Relaxed crystal structures

LaHfAsO6 (P312), relaxed in r2SCAN+rVV10:
{"group": "P312", "cell": {"a": 5.206, "c": 5.11}, "sites": [["La", "1a", 0, 0, 0], ["Hf", "1d", "1/3", "2/3", 0.5], ["As", "1f", "2/3", "1/3", 0.5], ["O", "6l", 0.389, 0.0326, 0.7078]]}

LaHfAsO6 (P-1), relaxed in r2SCAN+rVV10:
{"group": "P-1", "cell": {"a": 5.394, "b": 5.135, "c": 9.717, "alpha": 95.42, "beta": 116.39, "gamma": 89.2}, "sites": [["Hf", "2i", 0.2364, 0.1596, -0.0072], ["La", "2i", 0.6191, -0.051, 0.3387], ["As", "2i", 0.1195, 0.4788, 0.3199], ["O", "2i", 0.1808, 0.8492, 0.0966], ["O", "2i", 0.6571, 0.1065, 0.1334], ["O", "2i", 0.2986, 0.3497, 0.2247], ["O", "2i", 0.8208, 0.618, 0.1979], ["O", "2i", 0.3189, 0.7385, 0.4359], ["O", "2i", 0.0654, 0.2638, 0.4248]]}

LaHfAsO6 (P-1), no spin, relaxed in r2SCAN+rVV10:
{"group": "P-1", "cell": {"a": 5.203, "b": 5.177, "c": 16.982, "alpha": 92.07, "beta": 93.75, "gamma": 90.34}, "sites": [["Hf", "2i", 0.7701, 0.9575, 0.0646], ["Hf", "2i", 0.2776, 0.5555, 0.0674], ["La", "2i", 0.9338, 0.7085, 0.2398], ["La", "2i", 0.4791, 0.7409, 0.4125], ["As", "2i", 0.4577, 0.2265, 0.2361], ["As", "2i", 0.9817, 0.239, 0.4139], ["O", "2i", 0.5129, 0.2401, 0.0172], ["O", "2i", 0.0138, 0.2612, 0.0193], ["O", "2i", 0.6292, 0.6587, 0.1236], ["O", "2i", 0.1109, 0.8482, 0.1247], ["O", "2i", 0.7097, 0.1333, 0.183], ["O", "2i", 0.2264, 0.3692, 0.1774], ["O", "2i", 0.5849, 0.4644, 0.2978], ["O", "2i", 0.3365, 0.9806, 0.2846], ["O", "2i", 0.1028, 0.4715, 0.3591], ["O", "2i", 0.8446, 0.9862, 0.3601], ["O", "2i", 0.2374, 0.1161, 0.4669], ["O", "2i", 0.7509, 0.3767, 0.4671]]}

LaHfAsO6 (P-1), relaxed in r2SCAN+rVV10:
{"group": "P-1", "cell": {"a": 5.424, "b": 5.056, "c": 9.296, "alpha": 110.99, "beta": 82.38, "gamma": 88.04}, "sites": [["Hf", "1a", 0, 0, 0], ["Hf", "1e", 0.5, 0.5, 0], ["La", "2i", 0.8112, 0.8542, 0.3186], ["As", "2i", 0.2719, 0.4035, 0.3365], ["O", "2i", 0.6818, 0.8642, 0.0878], ["O", "2i", 0.1643, 0.7335, 0.0883], ["O", "2i", 0.0284, 0.2927, 0.234], ["O", "2i", 0.5139, 0.473, 0.2223], ["O", "2i", 0.3861, 0.1931, 0.4196], ["O", "2i", 0.1373, 0.7229, 0.4606]]}

LaHfAsO6 (P21/c), relaxed in r2SCAN+rVV10:
{"group": "P2_1/n", "cell": {"a": 13.232, "b": 4.08, "c": 9.311, "beta": 109.32}, "sites": [["La", "4e", 0.1626, 0.3426, 0.0401], ["Hf", "4e", 0.1705, 0.3352, 0.6206], ["As", "4e", 0.0327, 0.0385, 0.2638], ["O", "4e", 0.2337, -0.166, 0.0006], ["O", "4e", 0.2087, -0.172, 0.6569], ["O", "4e", 0.9963, 0.268, 0.1042], ["O", "4e", 0.0434, 0.2528, 0.4236], ["O", "4e", 0.1488, 0.8648, 0.2617], ["O", "4e", 0.9312, 0.7708, 0.2439]]}

LaHfAsO6 (C2/c), relaxed in r2SCAN+rVV10:
{"group": "C2/c", "cell": {"a": 7.087, "b": 34.276, "c": 5.067, "beta": 132.89}, "sites": [["La", "4e", 0, 0.12, 0.25], ["La", "4e", 0, 0.794, 0.25], ["Hf", "4e", 0, 0.4597, 0.25], ["Hf", "4e", 0, 0.9669, 0.25], ["As", "4e", 0, 0.2929, 0.25], ["As", "4e", 0, 0.6178, 0.25], ["O", "8f", 0.1338, 0.2657, 0.1348], ["O", "8f", 0.152, 0.4104, 0.6651], ["O", "8f", 0.1887, 0.0642, 0.6584], ["O", "8f", 0.2354, 0.3551, 0.1118], ["O", "8f", 0.2419, 0.3191, 0.6169], ["O", "8f", 0.2427, 0.4893, 0.7379]]}

LaHfAsO6 (P-1), relaxed in r2SCAN+rVV10:
{"group": "P-1", "cell": {"a": 5.203, "b": 5.18, "c": 33.814, "alpha": 91.04, "beta": 93.26, "gamma": 90.19}, "sites": [["Hf", "2i", 0.1789, 0.0478, 0.0413], ["Hf", "2i", 0.6815, 0.4616, 0.0412], ["Hf", "2i", 0.7165, 0.9639, 0.107], ["Hf", "2i", 0.2267, 0.5586, 0.1085], ["La", "2i", 0.8769, 0.7037, 0.1948], ["La", "2i", 0.4173, 0.7256, 0.2815], ["La", "2i", 0.4517, 0.2347, 0.3691], ["La", "2i", 0.9839, 0.2448, 0.4563], ["As", "2i", 0.4004, 0.2214, 0.1931], ["As", "2i", 0.9192, 0.2233, 0.2821], ["As", "2i", 0.9512, 0.7343, 0.3689], ["As", "2i", 0.4838, 0.7449, 0.4564], ["O", "2i", 0.3226, 0.3511, 0.0116], ["O", "2i", 0.8226, 0.1522, 0.0116], ["O", "2i", 0.4371, 0.7666, 0.0661], ["O", "2i", 0.9373, 0.749, 0.0656], ["O", "2i", 0.4613, 0.2473, 0.0827], ["O", "2i", 0.9624, 0.2692, 0.0832], ["O", "2i", 0.5758, 0.6604, 0.1366], ["O", "2i", 0.057, 0.8499, 0.1372], ["O", "2i", 0.6538, 0.1314, 0.1663], ["O", "2i", 0.1704, 0.3666, 0.1634], ["O", "2i", 0.5255, 0.4562, 0.2238], ["O", "2i", 0.2782, 0.9731, 0.2174], ["O", "2i", 0.0421, 0.4594, 0.2547], ["O", "2i", 0.7837, 0.9742, 0.2551], ["O", "2i", 0.1731, 0.0967, 0.3087], ["O", "2i", 0.6864, 0.3573, 0.3088], ["O", "2i", 0.6977, 0.8602, 0.3421], ["O", "2i", 0.1841, 0.6011, 0.3421], ["O", "2i", 0.8318, 0.4939, 0.396], ["O", "2i", 0.091, 0.9814, 0.3959], ["O", "2i", 0.344, 0.4978, 0.4294], ["O", "2i", 0.6036, 0.9857, 0.4294], ["O", "2i", 0.737, 0.6186, 0.4832], ["O", "2i", 0.2505, 0.8774, 0.4832]]}

LaHfAsO6 (P-1), relaxed in r2SCAN+rVV10:
{"group": "P-1", "cell": {"a": 5.18, "b": 5.108, "c": 34.422, "alpha": 90.35, "beta": 92.86, "gamma": 91.02}, "sites": [["Hf", "2i", 0.2463, 0.0436, 0.033], ["Hf", "2i", 0.6921, 0.5433, 0.044], ["Hf", "2i", 0.1811, 0.4711, 0.1096], ["Hf", "2i", 0.6412, 0.9679, 0.1202], ["La", "2i", 0.1629, 1.0033, 0.1968], ["La", "2i", 0.1758, 0.4911, 0.2834], ["La", "2i", 0.7066, 0.4935, 0.3703], ["La", "2i", 0.7356, 0.9979, 0.4566], ["As", "2i", 0.6452, 0.4997, 0.1955], ["As", "2i", 0.68, 0.9883, 0.284], ["As", "2i", 0.207, 0.9941, 0.37], ["As", "2i", 0.2356, 0.498, 0.4568], ["O", "2i", 0.9293, 0.8045, 0.0197], ["O", "2i", 0.5418, 0.2527, 0.0057], ["O", "2i", 0.0096, 0.3067, 0.0573], ["O", "2i", 0.4053, 0.7576, 0.0698], ["O", "2i", 0.4796, 0.2525, 0.0834], ["O", "2i", 0.8702, 0.7038, 0.0964], ["O", "2i", 0.3336, 0.7748, 0.1428], ["O", "2i", 0.9686, 0.2043, 0.1372], ["O", "2i", 0.4923, 0.2797, 0.1634], ["O", "2i", 0.7899, 0.7562, 0.1736], ["O", "2i", 0.4051, 0.6071, 0.2225], ["O", "2i", 0.8811, 0.3508, 0.2218], ["O", "2i", 0.4275, 0.1153, 0.2579], ["O", "2i", 0.9136, 0.8583, 0.2577], ["O", "2i", 0.5555, 0.7427, 0.3106], ["O", "2i", 0.8204, 0.2362, 0.3107], ["O", "2i", 0.3294, 0.2389, 0.3431], ["O", "2i", 0.0669, 0.7461, 0.3432], ["O", "2i", 0.4591, 0.8673, 0.3964], ["O", "2i", 0.9727, 0.1232, 0.3964], ["O", "2i", 0.4702, 0.3686, 0.4305], ["O", "2i", 0.9835, 0.6248, 0.4305], ["O", "2i", 0.3756, 0.7455, 0.4836], ["O", "2i", 0.1135, 0.253, 0.4836]]}

LaHfAsO6 (Pc), relaxed in r2SCAN+rVV10:
{"group": "Pc", "cell": {"a": 5.033, "b": 34.171, "c": 5.297, "beta": 94.75}, "sites": [["Hf", "2a", 0.2755, 0.0326, 0.708], ["Hf", "2a", 0.7276, 0.0431, 0.2841], ["Hf", "2a", 0.7387, 0.1096, 0.7786], ["Hf", "2a", 0.2787, 0.1184, 0.2098], ["La", "2a", 0.2885, 0.1954, 0.6923], ["La", "2a", 0.7704, 0.282, 0.6747], ["La", "2a", 0.7652, 0.3699, 0.1781], ["La", "2a", 0.266, 0.4562, 0.1782], ["As", "2a", 0.7842, 0.1936, 0.1764], ["As", "2a", 0.2638, 0.2831, 0.1791], ["As", "2a", 0.2671, 0.3692, 0.6784], ["As", "2a", 0.7662, 0.4567, 0.6781], ["O", "2a", 0.0697, 0.012, 0.3527], ["O", "2a", 0.5478, 0.0038, 0.0168], ["O", "2a", 0.9158, 0.0618, 0.6606], ["O", "2a", 0.9211, 0.0911, 0.1729], ["O", "2a", 0.4313, 0.0724, 0.4545], ["O", "2a", 0.4471, 0.0784, 0.9654], ["O", "2a", 0.0785, 0.1395, 0.8475], ["O", "2a", 0.524, 0.1433, 0.5201], ["O", "2a", 0.5691, 0.1587, 0.0374], ["O", "2a", 0.058, 0.1705, 0.3109], ["O", "2a", 0.8643, 0.2191, -0.0796], ["O", "2a", 0.643, 0.2206, 0.3917], ["O", "2a", 0.3752, 0.2581, -0.0659], ["O", "2a", 0.1468, 0.2569, 0.4167], ["O", "2a", 0.0088, 0.3107, 0.0474], ["O", "2a", 0.5162, 0.3108, 0.3123], ["O", "2a", 0.5198, 0.3413, 0.8097], ["O", "2a", 0.0144, 0.3413, 0.5465], ["O", "2a", 0.1505, 0.3948, 0.9196], ["O", "2a", 0.383, 0.395, 0.4377], ["O", "2a", 0.65, 0.4311, 0.9193], ["O", "2a", 0.8831, 0.4311, 0.4374], ["O", "2a", 0.0187, 0.4846, 0.8098], ["O", "2a", 0.5137, 0.4846, 0.5464]]}

LaHfAsO6 (Pbcn), relaxed in r2SCAN+rVV10:
{"group": "Pbcn", "cell": {"a": 5.252, "b": 17.551, "c": 4.988}, "sites": [["Hf", "4c", 0, 0.234, 0.25], ["La", "4c", 0, 0.5873, 0.25], ["As", "4c", 0, 0.915, 0.25], ["O", "8d", 0.6802, 0.7974, 0.9738], ["O", "8d", 0.1398, 0.8629, 0.0027], ["O", "8d", 0.2406, 0.966, 0.3819]]}

La2HfO2(AsO4)2 (Pbcn), no spin, relaxed in r2SCAN+rVV10:
{"group": "Pbcn", "cell": {"a": 5.053, "b": 29.39, "c": 5.224}, "sites": [["Hf", "4c", 0, 0.2408, 0.25], ["La", "4c", 0, 0.847, 0.25], ["La", "4c", 0, 0.4495, 0.25], ["As", "4c", 0, 0.6521, 0.25], ["As", "4c", 0, 0.0506, 0.25], ["O", "8d", 0.2235, 0.7782, 0.4301], ["O", "8d", 0.2544, 0.8171, 0.8905], ["O", "8d", 0.6311, 0.8785, 0.9913], ["O", "8d", 0.869, 0.9185, 0.5077], ["O", "8d", 0.2465, 0.9807, 0.619]]}

LaHfAsO6 (P2/c), relaxed in r2SCAN+rVV10:
{"group": "P2/c", "cell": {"a": 5.036, "b": 35.07, "c": 5.212, "beta": 91.02}, "sites": [["La", "2e", 0, 0.0426, 0.25], ["La", "2e", 0, 0.7009, 0.25], ["La", "2f", 0.5, 0.1279, 0.25], ["La", "2f", 0.5, 0.787, 0.25], ["Hf", "2e", 0, 0.3724, 0.25], ["Hf", "2e", 0, 0.5302, 0.25], ["Hf", "2f", 0.5, 0.45, 0.25], ["Hf", "2f", 0.5, 0.6102, 0.25], ["As", "2e", 0, 0.213, 0.25], ["As", "2e", 0, 0.8721, 0.25], ["As", "2f", 0.5, 0.2981, 0.25], ["As", "2f", 0.5, 0.9574, 0.25], ["O", "4g", 0.128, 0.1021, 0.5072], ["O", "4g", 0.1292, 0.2388, 0.008], ["O", "4g", 0.2221, 0.3567, 0.5719], ["O", "4g", 0.2238, 0.4839, 0.075], ["O", "4g", 0.2479, 0.1544, 0.8812], ["O", "4g", 0.2477, 0.1865, 0.3818], ["O", "4g", 0.2521, 0.016, 0.6189], ["O", "4g", 0.2529, 0.3244, 0.1112], ["O", "4g", 0.274, 0.4041, 0.0687], ["O", "4g", 0.2748, 0.4366, 0.5696], ["O", "4g", 0.372, 0.0683, 0.9928], ["O", "4g", 0.3715, 0.2728, 0.4919]]}
